Relaxed structures from a DFT study of anatase TiO2 with 1 Be for Ti and 2 interstitial H in 16 formula units; lowest arrangement found, stress-free

They can include metastable forms, forms that only their symmetry keeps from distorting, and reference structures, such as a clean host or a free molecule. Many lattices were held, and may come from another functional. Learned potentials proposed many of the starting structures, and made any amorphous part.

A crystal, started in the anatase structure (1 Be, 2 H, 32 O and 15 Ti atoms), loosely relaxed in PBEsol with the lattice free:
50
Lattice="7.5631 -0.0128 0.0054 -0.0129 7.5424 -0.0198 0.0067 -0.0245 9.5472" pbc="T T T"
Ti 3.736 7.438 -0.017
O 3.747 5.652 0.142
O 7.512 1.86 0.402
O 7.498 5.636 0.39
O 3.803 1.904 0.462
O 3.526 -0.006 1.981
O 7.555 3.748 1.974
O 3.621 3.842 2.017
O 7.48 7.518 1.966
Ti 3.705 1.921 2.341
H 2.255 4.844 2.28
H 2.802 6.911 2.307
Ti 7.496 1.867 2.388
Ti 7.406 5.644 2.36
O 1.819 5.64 2.705
O 1.821 1.896 2.792
O 5.594 1.902 2.776
O 5.635 5.497 2.824
Be 4.22 4.931 2.931
O 7.496 1.772 4.354
O 3.724 1.926 4.378
O 3.759 5.417 4.355
O 7.553 5.71 4.355
Ti 1.832 1.859 4.755
Ti 5.601 1.871 4.764
Ti 1.945 5.625 4.8
Ti 5.732 5.663 4.839
O 1.923 7.502 5.135
O 1.756 3.731 5.168
O 5.712 3.729 5.189
O 5.546 7.51 5.163
O 1.82 1.849 6.744
O 1.9 5.623 6.733
O 5.668 1.85 6.757
O 5.636 5.628 6.768
Ti 1.863 -0.016 7.17
Ti 5.62 -0.007 7.191
Ti 1.851 3.721 7.158
Ti 5.635 3.724 7.168
O 3.747 3.694 7.539
O 7.52 7.477 7.536
O 3.746 0.014 7.555
O 7.533 3.751 7.564
O 1.849 -0.004 9.13
O 5.643 -0.009 9.144
O 1.853 3.712 9.131
O 5.645 3.719 9.136
Ti 7.528 3.713 9.534
Ti 3.75 3.796 9.531
Ti 7.524 7.493 9.513

A crystal, started in the anatase structure (1 Be, 2 H, 32 O and 15 Ti atoms), loosely relaxed in PBEsol with the lattice free:
50
Lattice="7.4738 0.0097 0.0037 0.0097 7.5686 -0.0428 0.0048 -0.0531 9.5941" pbc="T T T"
Ti 7.468 3.817 -0.014
Ti 3.732 3.941 0.012
O 3.768 5.744 0.131
O 0.014 1.912 0.411
O 3.663 1.94 0.438
O 7.397 5.705 0.367
O 7.461 0.014 1.981
O 3.866 0.052 1.987
O 0.029 3.825 1.983
O 3.735 3.872 1.981
Ti 3.746 2.031 2.316
H 4.657 7.083 2.282
Ti 0.007 1.918 2.366
Ti 7.279 5.706 2.351
H 2.279 6.752 2.465
O 2.038 5.823 2.704
O 1.884 1.863 2.784
O 5.615 1.951 2.789
Be 3.719 5.193 2.819
O 5.469 5.744 2.752
O 0.008 1.781 4.349
O 7.481 5.656 4.268
O 3.742 1.935 4.384
O 3.728 5.399 4.422
Ti 1.88 1.845 4.777
Ti 5.606 1.87 4.778
Ti 1.879 5.61 4.832
Ti 5.588 5.631 4.811
O 1.926 7.521 5.149
O 5.565 7.527 5.142
O 1.761 3.732 5.18
O 5.717 3.743 5.193
O 1.879 5.641 6.736
O 5.592 5.649 6.744
O 1.845 1.855 6.764
O 5.627 1.861 6.756
Ti 1.867 -0.013 7.174
Ti 5.603 -0.01 7.169
Ti 1.872 3.729 7.178
Ti 5.599 3.738 7.176
O 7.482 7.514 7.539
O 3.732 0.007 7.575
O 3.734 3.735 7.554
O 7.471 3.776 7.599
O 1.861 3.774 9.149
O 1.854 -0.022 9.169
O 5.612 0.059 9.152
O 5.603 3.701 9.157
Ti 3.746 7.513 9.518
Ti 7.466 -0.03 9.591

A crystal, started in the anatase structure (1 Be, 2 H, 32 O and 15 Ti atoms), loosely relaxed in PBEsol with the lattice free:
50
Lattice="7.5827 0.029 -0.0399 0.029 7.5133 0.0007 -0.0495 0.0009 9.5392" pbc="T T T"
Ti 3.774 3.723 -0.015
O 7.41 5.669 0.34
O 0.106 1.877 0.395
O 3.645 1.874 0.382
O 3.948 5.639 0.364
O 7.569 3.787 1.921
O 3.805 3.759 1.956
O 0.071 7.496 1.992
O 3.741 7.5 1.983
Ti 3.766 1.847 2.351
Ti 0.014 1.858 2.375
Ti 3.801 5.647 2.382
Ti 7.579 5.661 2.362
O 5.681 1.871 2.722
O 1.896 1.906 2.787
O 1.902 5.591 2.764
O 5.692 5.688 2.788
O 3.801 1.826 4.344
O 0.012 1.916 4.341
O 3.807 5.681 4.349
O 0.018 5.553 4.36
Ti 1.881 1.866 4.749
Ti 5.667 1.931 4.68
Ti 1.91 5.605 4.738
Ti 5.709 5.706 4.743
O 5.708 3.772 5.145
O 1.958 3.733 5.163
O 1.88 7.496 5.159
O 5.925 7.528 5.163
Be 6.294 0.396 6.655
O 5.725 1.857 6.694
O 1.832 5.602 6.711
O 5.437 5.608 6.746
O 1.821 1.858 6.752
Ti 5.617 3.662 7.129
H 4.674 6.175 7.105
Ti 1.887 7.484 7.134
Ti 1.831 3.745 7.152
O 7.515 3.811 7.514
O 7.538 7.502 7.525
O 3.726 3.697 7.551
O 3.696 7.337 7.595
O 5.628 3.566 9.111
O 1.838 3.865 9.129
O 1.828 7.469 9.17
O 5.609 0.419 9.334
H 5.596 1.404 9.266
Ti 7.532 3.751 9.489
Ti -0.021 7.45 9.492
Ti 3.696 7.454 9.453

A crystal, started in the anatase structure (1 Be, 2 H, 32 O and 15 Ti atoms), loosely relaxed in PBEsol with the lattice free:
50
Lattice="7.5858 0.0309 0.0357 0.0308 7.5083 0.0193 0.0443 0.0241 9.5438" pbc="T T T"
H 2.801 6.232 0.086
Ti 7.613 7.513 0.063
O 3.865 1.893 0.43
O 3.555 5.645 0.437
O 7.571 5.631 0.45
Be 4.438 0.432 0.483
O 7.546 1.889 0.464
O 4.045 0.045 1.975
O 0.105 3.733 1.989
O 3.856 3.799 1.999
O 7.604 7.521 2.04
Ti 0.025 1.866 2.413
Ti 3.806 1.953 2.444
Ti 0.052 5.602 2.407
Ti 3.852 5.731 2.437
O 1.941 1.835 2.802
O 5.74 1.964 2.845
O 5.744 5.592 2.831
O 1.953 5.694 2.813
O 0.039 1.912 4.392
O 3.824 1.874 4.386
O 0.046 5.582 4.364
O 3.838 5.696 4.404
Ti 1.933 1.849 4.787
Ti 5.723 1.895 4.791
Ti 1.927 5.647 4.788
Ti 5.749 5.661 4.805
O 1.955 3.75 5.199
O 5.708 3.777 5.23
O 1.875 7.511 5.181
O 5.805 7.543 5.203
O 2.075 1.856 6.79
O 5.546 1.894 6.811
O 1.804 5.623 6.775
O 5.855 5.653 6.79
Ti 1.857 0.037 7.232
Ti 5.73 0.081 7.221
Ti 1.924 3.776 7.171
Ti 5.731 3.817 7.204
O 3.834 7.127 7.338
H 3.855 6.146 7.441
O 7.574 0.109 7.552
O 7.615 3.665 7.601
O 3.822 3.951 7.589
O 5.695 0.071 9.147
O 1.922 3.712 9.142
O 1.883 7.421 9.114
O 5.715 3.842 9.18
Ti 3.807 3.732 9.565
Ti 7.609 3.775 9.577

A crystal, started in the anatase structure (1 Be, 2 H, 32 O and 15 Ti atoms), loosely relaxed in PBEsol with the lattice free:
50
Lattice="7.5622 0.0286 -0.0157 0.0286 7.554 0.0134 -0.0194 0.0166 9.5419" pbc="T T T"
Ti 7.485 3.704 0.073
O 0.114 1.831 0.384
O 3.704 1.884 0.355
O 3.92 5.661 0.381
O 7.507 5.651 0.389
O 3.772 3.763 1.937
O 0.021 3.722 2.003
O 3.851 7.545 1.954
O 7.569 7.535 1.958
Ti 0.041 1.805 2.402
Ti 3.796 1.868 2.355
Ti 0.045 5.637 2.386
Ti 3.833 5.658 2.354
O 5.685 1.892 2.742
O 1.931 5.676 2.748
O 1.913 1.812 2.756
O 5.71 5.635 2.766
O 0.016 1.789 4.338
O 3.811 1.882 4.336
O 3.833 5.625 4.339
O 0.04 5.687 4.352
Ti 5.692 1.882 4.719
Ti 1.927 1.967 4.748
Ti 1.935 5.584 4.734
Ti 5.71 5.675 4.735
O 1.9 3.745 4.899
O 5.743 3.77 5.145
O 5.681 7.553 5.148
O 2.025 7.492 5.216
O 1.677 1.836 6.721
O 5.735 1.886 6.717
O 5.722 5.666 6.72
O 1.958 5.558 6.773
H 3.361 4.616 7.032
H 0.957 2.414 7.102
Ti 5.777 3.771 7.105
Ti 1.921 7.473 7.095
Ti 5.701 7.552 7.135
O 3.881 3.913 7.513
O 3.802 7.562 7.527
O 0.047 3.773 7.58
O 0.03 7.44 7.553
Be 1.397 4.5 7.728
O 5.67 0.084 9.087
O 5.675 3.662 9.114
O 1.879 3.999 9.133
O 1.918 7.453 9.134
Ti 3.691 3.769 9.523
Ti 0.028 7.494 9.524
Ti 3.795 7.546 9.514

A crystal, started in the anatase structure (1 Be, 2 H, 32 O and 15 Ti atoms), relaxed in PBEsol with the lattice free:
50
Lattice="7.5266 -0.0081 0.0142 -0.0081 7.56 -0.0308 0.0178 -0.0382 9.5682" pbc="T T T"
Ti 3.734 3.941 0.015
O 3.761 5.731 0.13
O 0.006 1.938 0.4
O 7.472 5.706 0.401
O 3.681 1.916 0.461
O 3.812 -0.007 2.022
O 7.436 0.042 1.977
O 0.01 3.836 1.988
O 3.779 3.855 1.997
Ti 3.75 1.996 2.336
H 4.611 7.055 2.312
Ti 7.516 1.937 2.392
Ti 7.44 5.725 2.366
H 2.452 6.623 2.405
O 1.878 1.871 2.78
O 5.628 1.935 2.797
O 5.588 5.717 2.805
O 1.831 5.927 2.78
Be 4.198 4.998 2.915
O 7.517 1.829 4.362
O 3.753 1.938 4.388
O 3.774 5.427 4.366
O 7.524 5.622 4.359
Ti 1.882 1.869 4.773
Ti 5.63 1.901 4.783
Ti 1.945 5.628 4.78
Ti 5.709 5.677 4.858
O 1.931 -0.02 5.191
O 5.597 -0.013 5.199
O 1.802 3.754 5.174
O 5.699 3.755 5.205
O 1.918 5.658 6.73
O 1.845 1.878 6.757
O 5.68 1.878 6.772
O 5.63 5.665 6.781
Ti 1.873 -0.003 7.156
Ti 5.642 0.016 7.192
Ti 5.629 3.749 7.194
Ti 1.88 3.759 7.167
O 7.519 7.519 7.546
O 3.757 0.043 7.567
O 3.758 3.731 7.558
O 7.524 3.795 7.594
O 1.872 3.787 9.143
O 1.864 0 9.16
O 5.647 0.061 9.155
O 5.641 3.728 9.162
Ti 3.744 -0.037 9.525
Ti 7.516 0.006 9.574
Ti 7.525 3.777 9.564

A crystal, started in the anatase structure (1 Be, 2 H, 32 O and 15 Ti atoms), relaxed in r2SCAN+rVV10 with the lattice free:
50
Lattice="7.5414 -0.0058 0.0136 -0.0058 7.571 -0.03 0.017 -0.0373 9.5321" pbc="T T T"
Ti 3.74 3.953 0.016
O 3.781 5.744 0.127
O 0.013 1.936 0.393
O 7.474 5.713 0.393
O 3.682 1.928 0.451
O 3.843 0.01 2.02
O 7.443 0.038 1.978
O 0.024 3.835 1.988
O 3.773 3.866 1.997
Ti 3.757 2.006 2.324
H 4.633 7.101 2.307
Ti 7.533 1.934 2.384
Ti 7.445 5.723 2.359
H 2.413 6.61 2.381
O 1.833 5.906 2.749
O 1.885 1.86 2.764
O 5.642 1.954 2.78
O 5.603 5.688 2.794
Be 4.209 4.996 2.908
O 3.783 5.44 4.348
O 7.534 1.827 4.352
O 3.763 1.96 4.378
O 7.541 5.658 4.352
Ti 1.89 1.873 4.754
Ti 5.644 1.91 4.763
Ti 1.956 5.641 4.759
Ti 5.722 5.692 4.842
O 1.802 3.764 5.145
O 1.95 -0.019 5.164
O 5.597 -0.008 5.17
O 5.721 3.767 5.183
O 1.844 1.882 6.737
O 1.928 5.668 6.708
O 5.694 1.885 6.75
O 5.637 5.679 6.765
Ti 1.877 -0.003 7.131
Ti 1.882 3.766 7.139
Ti 5.65 0.023 7.167
Ti 5.639 3.759 7.169
O 3.764 0.054 7.538
O 3.765 3.737 7.523
O 7.537 7.531 7.512
O 7.539 3.806 7.56
O 1.868 -0.009 9.136
O 5.658 0.07 9.125
O 5.652 3.731 9.136
O 1.876 3.805 9.113
Ti 3.754 -0.037 9.494
Ti 7.531 0.003 9.538
Ti 7.541 3.782 9.528

A crystal, started in the anatase structure (1 Be, 2 H, 32 O and 15 Ti atoms), relaxed in LDA with the lattice free:
50
Lattice="7.4661 -0.0079 0.0134 -0.0079 7.4988 -0.0274 0.0167 -0.0339 9.4788" pbc="T T T"
Ti 3.701 3.892 0.019
O 3.731 5.681 0.142
O 0.007 1.924 0.394
O 7.415 5.662 0.395
O 3.65 1.901 0.453
O 7.37 0.044 1.961
O 0.011 3.807 1.977
O 3.744 3.82 1.985
O 3.778 7.485 1.985
Ti 3.718 1.973 2.322
Ti 7.391 5.681 2.347
H 4.592 6.975 2.3
Ti 7.455 1.92 2.368
H 2.468 6.595 2.38
O 1.86 1.843 2.752
O 5.581 1.915 2.768
O 5.537 5.685 2.77
O 1.824 5.902 2.751
Be 4.16 4.962 2.881
O 7.454 1.818 4.327
O 3.721 1.932 4.349
O 3.744 5.382 4.324
O 7.463 5.578 4.317
Ti 1.861 1.858 4.732
Ti 5.583 1.886 4.74
Ti 1.922 5.591 4.729
Ti 5.651 5.633 4.809
O 1.916 -0.017 5.137
O 5.546 -0.008 5.145
O 1.784 3.729 5.121
O 5.655 3.731 5.153
O 1.825 1.865 6.698
O 5.635 1.867 6.711
O 1.904 5.616 6.671
O 5.577 5.623 6.722
Ti 1.858 -0.002 7.092
Ti 5.592 0.019 7.125
Ti 1.864 3.734 7.099
Ti 5.583 3.726 7.127
O 3.725 0.044 7.494
O 3.726 3.703 7.487
O 7.461 3.775 7.52
O 7.456 7.456 7.475
O 1.849 0.006 9.078
O 5.598 0.067 9.075
O 5.594 3.698 9.082
O 1.856 3.756 9.062
Ti 3.707 7.458 9.416
Ti 7.454 0.01 9.482
Ti 7.463 3.752 9.476
